Relaxed structures from a DFT study of MoO2Br adsorbed on Si-terminated Mo3Si(110)

They can include metastable forms and reference structures, such as a clean host or a free molecule. Learned potentials proposed many of the starting structures, and made any amorphous part.

A slab (BrMo49O2Si24), relaxed in rev-vdW-DF2 with the first 32 atoms held:
76
Lattice="11.9807 0 0 -3.9936 11.2955 0 0 0 22.5" pbc="T T F"
Si 5.99 0 6
Si 9.984 1.412 6
Si 1.997 2.824 6
Si 5.99 4.236 6
Si -1.997 5.648 6
Si 1.997 7.06 6
Si 5.99 8.472 6
Si -1.997 9.884 6
Mo 0.499 0.706 6.865
Mo 3.494 0.706 6.865
Mo -0.499 3.53 6.865
Mo 8.486 3.53 6.865
Mo 4.493 6.354 6.865
Mo 7.488 6.354 6.865
Mo 0.499 9.178 6.865
Mo 3.494 9.178 6.865
Mo 7.987 0.706 7.729
Mo 5.99 2.118 7.729
Mo 3.994 3.53 7.729
Mo 1.997 4.942 7.729
Mo 0 6.354 7.729
Mo -1.997 7.766 7.729
Mo 7.987 9.178 7.729
Mo 5.99 10.589 7.729
Mo 1.498 2.118 8.594
Mo 10.483 2.118 8.594
Mo 6.489 4.942 8.594
Mo 9.485 4.942 8.594
Mo 2.496 7.766 8.594
Mo 5.491 7.766 8.594
Mo -1.498 10.589 8.594
Mo 1.498 10.589 8.594
Si 0.002 0.012 9.436
Si 3.992 1.399 9.442
Si 7.995 2.835 9.441
Si -0.008 4.231 9.433
Si 7.98 7.045 9.437
Si 0.015 8.482 9.444
Si 3.99 9.9 9.432
Si 4.01 5.649 9.455
Mo 9.412 0.627 10.331
Mo 6.556 0.788 10.325
Mo 5.418 3.468 10.331
Mo 2.55 3.591 10.302
Mo -1.434 6.441 10.311
Mo -2.541 9.088 10.308
Mo 6.541 9.261 10.317
Mo 1.474 6.271 10.352
Mo 4 7.805 11.071
Mo 1.994 0.706 11.159
Mo -0.013 2.106 11.159
Mo 9.981 3.52 11.16
Mo 7.997 4.944 11.159
Mo 6.002 6.372 11.159
Mo 2.001 9.185 11.159
Mo -0.003 10.587 11.167
Mo 0.418 4.83 12.037
Mo 4.426 2.076 12.106
Mo 7.531 2.207 12.115
Mo 8.483 7.706 12.093
Mo -0.452 7.815 12.132
Mo 7.552 10.683 12.063
Mo 3.555 5.069 12.156
Mo 4.38 10.465 12.166
Si 6.009 0.097 12.689
Si 9.909 1.321 12.702
Si 2.028 2.9 12.691
Si 5.938 4.203 12.703
Si -1.949 5.706 12.689
Si 6.124 8.587 12.706
Si -2.038 9.824 12.686
Si 1.901 7.079 12.754
O 2.972 6.314 13.865
Mo 4.962 6.771 13.877
Br 4.142 9.17 14.798
O 6.037 6.078 14.99

A slab (BrMo49O2Si24), relaxed in rev-vdW-DF2 with the first 32 atoms held:
76
Lattice="11.9807 0 0 -3.9936 11.2955 0 0 0 22.5" pbc="T T F"
Si 5.99 0 6
Si 9.984 1.412 6
Si 1.997 2.824 6
Si 5.99 4.236 6
Si -1.997 5.648 6
Si 1.997 7.06 6
Si 5.99 8.472 6
Si -1.997 9.884 6
Mo 0.499 0.706 6.865
Mo 3.494 0.706 6.865
Mo -0.499 3.53 6.865
Mo 8.486 3.53 6.865
Mo 4.493 6.354 6.865
Mo 7.488 6.354 6.865
Mo 0.499 9.178 6.865
Mo 3.494 9.178 6.865
Mo 7.987 0.706 7.729
Mo 5.99 2.118 7.729
Mo 3.994 3.53 7.729
Mo 1.997 4.942 7.729
Mo 0 6.354 7.729
Mo -1.997 7.766 7.729
Mo 7.987 9.178 7.729
Mo 5.99 10.589 7.729
Mo 1.498 2.118 8.594
Mo 10.483 2.118 8.594
Mo 6.489 4.942 8.594
Mo 9.485 4.942 8.594
Mo 2.496 7.766 8.594
Mo 5.491 7.766 8.594
Mo -1.498 10.589 8.594
Mo 1.498 10.589 8.594
Si 0.009 0.006 9.439
Si 3.993 1.399 9.431
Si 7.996 2.843 9.447
Si 3.999 5.659 9.446
Si 7.996 7.056 9.439
Si 0.004 8.485 9.438
Si 3.986 9.881 9.428
Si -0.011 4.24 9.45
Mo 9.42 0.633 10.314
Mo 6.556 0.793 10.311
Mo 2.524 3.592 10.276
Mo -1.436 6.442 10.325
Mo -2.551 9.081 10.337
Mo 6.545 9.255 10.323
Mo 5.429 3.473 10.351
Mo 1.48 6.284 10.356
Mo 6.019 6.382 11.106
Mo 3.983 7.797 11.113
Mo 1.997 9.185 11.147
Mo 1.986 0.692 11.157
Mo 0 2.122 11.166
Mo 9.987 3.531 11.172
Mo 7.995 4.958 11.172
Mo -0.012 10.581 11.16
Mo 4.415 1.994 12.029
Mo 7.517 2.175 12.138
Mo 0.527 4.912 12.124
Mo 3.614 5.02 12.081
Mo -0.413 7.836 12.107
Mo 4.435 10.56 12.097
Mo 7.547 10.677 12.075
Mo 8.423 7.65 12.166
Si 6.031 0.059 12.688
Si 9.939 1.355 12.691
Si 2.073 2.898 12.69
Si -1.902 5.706 12.694
Si 6.036 8.611 12.707
Si -2.05 9.792 12.705
Si 6.03 4.144 12.764
Si 2.018 7.069 12.865
Mo 4.595 6.888 13.708
O 4.935 4.893 13.86
O 2.908 7.445 14.323
Br 7.034 6.996 14.872

A slab (BrMo49O2Si24, net moment 0.5 μB), relaxed in rev-vdW-DF2 with the first 32 atoms held:
76
Lattice="11.9807 0 0 -3.9936 11.2955 0 0 0 22.5" pbc="T T F"
Si 5.99 0 6
Si 9.984 1.412 6
Si 1.997 2.824 6
Si 5.99 4.236 6
Si -1.997 5.648 6
Si 1.997 7.06 6
Si 5.99 8.472 6
Si -1.997 9.884 6
Mo 0.499 0.706 6.865
Mo 3.494 0.706 6.865
Mo -0.499 3.53 6.865
Mo 8.486 3.53 6.865
Mo 4.493 6.354 6.865
Mo 7.488 6.354 6.865
Mo 0.499 9.178 6.865
Mo 3.494 9.178 6.865
Mo 7.987 0.706 7.729
Mo 5.99 2.118 7.729
Mo 3.994 3.53 7.729
Mo 1.997 4.942 7.729
Mo 0 6.354 7.729
Mo -1.997 7.766 7.729
Mo 7.987 9.178 7.729
Mo 5.99 10.589 7.729
Mo 1.498 2.118 8.594
Mo 10.483 2.118 8.594
Mo 6.489 4.942 8.594
Mo 9.485 4.942 8.594
Mo 2.496 7.766 8.594
Mo 5.491 7.766 8.594
Mo -1.498 10.589 8.594
Mo 1.498 10.589 8.594
Si 3.985 1.4 9.438
Si 7.997 2.835 9.448
Si -0.005 4.225 9.423
Si 4.007 5.648 9.423
Si 0.005 8.485 9.435
Si 3.997 9.88 9.435
Si 7.982 11.292 9.442
Si 7.962 7.054 9.45
Mo 9.441 0.636 10.337
Mo 6.559 0.778 10.314
Mo 5.436 3.443 10.323
Mo 2.558 3.614 10.319
Mo 1.429 6.263 10.312
Mo -1.443 6.44 10.312
Mo -2.571 9.103 10.311
Mo 6.534 9.275 10.377
Mo 0.019 2.138 11.148
Mo 10.001 3.556 11.138
Mo 3.966 7.724 11.104
Mo 1.991 9.161 11.15
Mo 1.999 0.706 11.158
Mo 7.984 4.941 11.169
Mo 5.975 6.336 11.178
Mo 0.003 10.591 11.156
Mo 4.448 2.04 12.105
Mo 7.533 2.165 12.111
Mo 0.463 4.885 12.104
Mo 3.543 4.998 12.11
Mo 8.431 7.689 12.105
Mo -0.454 7.809 12.109
Mo 4.377 10.47 12.116
Mo 7.627 10.77 12.182
Si 6.021 0.05 12.695
Si 9.975 1.478 12.698
Si 2.048 2.885 12.691
Si 5.952 4.147 12.701
Si -1.954 5.713 12.689
Si 1.965 6.997 12.684
Si 6.044 8.446 12.728
Si -2.009 9.79 12.667
O 5.101 9.351 13.855
Mo 5.245 11.264 14.51
Br 7.706 10.828 14.953
O 8.178 0.699 15.61

A slab (BrMo49O2Si24), relaxed in rev-vdW-DF2 with the first 32 atoms held:
76
Lattice="11.9807 0 0 -3.9936 11.2955 0 0 0 22.5" pbc="T T F"
Si 5.99 0 6
Si 9.984 1.412 6
Si 1.997 2.824 6
Si 5.99 4.236 6
Si -1.997 5.648 6
Si 1.997 7.06 6
Si 5.99 8.472 6
Si -1.997 9.884 6
Mo 0.499 0.706 6.865
Mo 3.494 0.706 6.865
Mo -0.499 3.53 6.865
Mo 8.486 3.53 6.865
Mo 4.493 6.354 6.865
Mo 7.488 6.354 6.865
Mo 0.499 9.178 6.865
Mo 3.494 9.178 6.865
Mo 7.987 0.706 7.729
Mo 5.99 2.118 7.729
Mo 3.994 3.53 7.729
Mo 1.997 4.942 7.729
Mo 0 6.354 7.729
Mo -1.997 7.766 7.729
Mo 7.987 9.178 7.729
Mo 5.99 10.589 7.729
Mo 1.498 2.118 8.594
Mo 10.483 2.118 8.594
Mo 6.489 4.942 8.594
Mo 9.485 4.942 8.594
Mo 2.496 7.766 8.594
Mo 5.491 7.766 8.594
Mo -1.498 10.589 8.594
Mo 1.498 10.589 8.594
Si 0.005 0.015 9.444
Si 3.997 1.388 9.447
Si 7.983 2.823 9.435
Si -0.008 4.226 9.428
Si 4.006 5.659 9.439
Si 7.978 7.048 9.435
Si 0 8.481 9.419
Si 3.982 9.882 9.439
Mo 9.414 0.651 10.336
Mo 5.452 3.434 10.315
Mo 2.555 3.612 10.311
Mo 1.437 6.262 10.314
Mo -1.439 6.438 10.316
Mo -2.562 9.094 10.322
Mo 6.524 9.274 10.311
Mo 6.568 0.786 10.38
Mo 0.018 2.138 11.147
Mo 9.993 3.543 11.147
Mo 1.976 9.144 11.113
Mo 1.998 0.704 11.167
Mo 7.986 4.944 11.16
Mo 5.992 6.365 11.153
Mo 3.983 7.761 11.162
Mo -0.024 10.56 11.16
Mo 4.439 2.037 12.1
Mo 0.458 4.887 12.105
Mo 3.52 5 12.109
Mo 8.423 7.69 12.099
Mo -0.465 7.823 12.112
Mo 7.554 10.643 12.089
Mo 7.633 2.335 12.228
Mo 4.442 10.51 12.167
Si 5.899 0.004 12.695
Si 10.075 1.376 12.697
Si 2.049 2.89 12.69
Si 5.902 4.215 12.673
Si -1.954 5.715 12.688
Si 1.947 7.01 12.687
Si 6.024 8.532 12.695
Si -2.053 9.806 12.699
O 3.096 10.794 13.888
O 7.528 2.233 14.287
Mo 8.506 0.739 14.451
Br 10.047 0.381 16.291

A slab (BrMo49O2Si24), relaxed in rev-vdW-DF2 with the first 32 atoms held:
76
Lattice="11.9807 0 0 -3.9936 11.2955 0 0 0 22.5" pbc="T T F"
Si 5.99 0 6
Si 9.984 1.412 6
Si 1.997 2.824 6
Si 5.99 4.236 6
Si -1.997 5.648 6
Si 1.997 7.06 6
Si 5.99 8.472 6
Si -1.997 9.884 6
Mo 0.499 0.706 6.865
Mo 3.494 0.706 6.865
Mo -0.499 3.53 6.865
Mo 8.486 3.53 6.865
Mo 4.493 6.354 6.865
Mo 7.488 6.354 6.865
Mo 0.499 9.178 6.865
Mo 3.494 9.178 6.865
Mo 7.987 0.706 7.729
Mo 5.99 2.118 7.729
Mo 3.994 3.53 7.729
Mo 1.997 4.942 7.729
Mo 0 6.354 7.729
Mo -1.997 7.766 7.729
Mo 7.987 9.178 7.729
Mo 5.99 10.589 7.729
Mo 1.498 2.118 8.594
Mo 10.483 2.118 8.594
Mo 6.489 4.942 8.594
Mo 9.485 4.942 8.594
Mo 2.496 7.766 8.594
Mo 5.491 7.766 8.594
Mo -1.498 10.589 8.594
Mo 1.498 10.589 8.594
Si 0.022 0.011 9.447
Si 7.993 2.835 9.436
Si -0.003 4.225 9.442
Si 4.004 5.659 9.436
Si 7.985 7.053 9.432
Si 0.009 8.476 9.44
Si 3.981 9.876 9.439
Si 3.982 1.418 9.453
Mo 9.438 0.628 10.298
Mo 6.52 0.797 10.328
Mo 5.431 3.453 10.32
Mo 2.572 3.596 10.317
Mo 1.433 6.28 10.322
Mo -1.426 6.431 10.324
Mo 6.551 9.262 10.3
Mo -2.526 9.1 10.358
Mo 0.015 10.609 11.098
Mo 1.996 0.716 11.194
Mo -0.008 2.117 11.162
Mo 9.986 3.545 11.156
Mo 7.98 4.934 11.159
Mo 5.982 6.339 11.158
Mo 3.994 7.764 11.157
Mo 1.994 9.169 11.154
Mo 8.375 7.632 12.034
Mo 7.561 2.212 12.063
Mo 0.43 4.918 12.119
Mo 3.546 5.013 12.098
Mo 4.5 10.535 12.085
Mo 7.505 10.632 12.123
Mo 4.365 1.989 12.232
Mo -0.411 7.874 12.157
Si 6.191 0.03 12.707
Si 9.944 1.356 12.682
Si 1.982 2.957 12.676
Si 5.92 4.127 12.705
Si -1.964 5.743 12.709
Si 1.961 7.004 12.705
Si 6.027 8.522 12.681
Si -2.159 9.847 12.749
Mo 0.11 10.863 13.841
O -1.045 9.148 13.864
O 3.877 1.295 14.213
Br 1.539 9.871 15.614

A slab (BrMo49O2Si24), relaxed in rev-vdW-DF2 with the first 32 atoms held:
76
Lattice="11.9807 0 0 -3.9936 11.2955 0 0 0 22.5" pbc="T T F"
Si 5.99 0 6
Si 9.984 1.412 6
Si 1.997 2.824 6
Si 5.99 4.236 6
Si -1.997 5.648 6
Si 1.997 7.06 6
Si 5.99 8.472 6
Si -1.997 9.884 6
Mo 0.499 0.706 6.865
Mo 3.494 0.706 6.865
Mo -0.499 3.53 6.865
Mo 8.486 3.53 6.865
Mo 4.493 6.354 6.865
Mo 7.488 6.354 6.865
Mo 0.499 9.178 6.865
Mo 3.494 9.178 6.865
Mo 7.987 0.706 7.729
Mo 5.99 2.118 7.729
Mo 3.994 3.53 7.729
Mo 1.997 4.942 7.729
Mo 0 6.354 7.729
Mo -1.997 7.766 7.729
Mo 7.987 9.178 7.729
Mo 5.99 10.589 7.729
Mo 1.498 2.118 8.594
Mo 10.483 2.118 8.594
Mo 6.489 4.942 8.594
Mo 9.485 4.942 8.594
Mo 2.496 7.766 8.594
Mo 5.491 7.766 8.594
Mo -1.498 10.589 8.594
Mo 1.498 10.589 8.594
Si 0.003 0.011 9.439
Si 7.999 2.832 9.438
Si -0.012 4.231 9.431
Si 4.002 5.656 9.446
Si 7.987 7.052 9.428
Si 0.015 8.486 9.447
Si 3.987 9.89 9.439
Si 4.001 1.403 9.45
Mo 9.411 0.622 10.337
Mo 6.552 0.793 10.325
Mo 2.545 3.577 10.276
Mo -1.438 6.445 10.311
Mo -2.543 9.092 10.314
Mo 6.544 9.255 10.323
Mo 5.431 3.489 10.356
Mo 1.464 6.276 10.351
Mo 7.994 4.944 11.147
Mo 6.023 6.354 11.113
Mo 4.011 7.802 11.105
Mo 2 0.707 11.166
Mo -0.01 2.103 11.157
Mo 9.98 3.516 11.16
Mo 2.009 9.19 11.172
Mo 0 10.593 11.172
Mo 0.408 4.828 12.03
Mo 4.455 2.134 12.124
Mo 7.525 2.222 12.107
Mo 3.527 5.08 12.081
Mo 8.477 7.702 12.097
Mo -0.455 7.812 12.138
Mo 7.55 10.674 12.075
Mo 4.404 10.491 12.166
Si 6.013 0.108 12.694
Si 9.915 1.331 12.705
Si 2.041 2.92 12.69
Si -1.955 5.705 12.688
Si 6.106 8.56 12.706
Si -2.036 9.823 12.691
Si 1.897 7.066 12.763
Si 5.992 4.258 12.865
Mo 4.962 6.627 13.707
O 2.967 6.283 13.86
O 6.05 5.224 14.322
Br 4.247 8.963 14.87
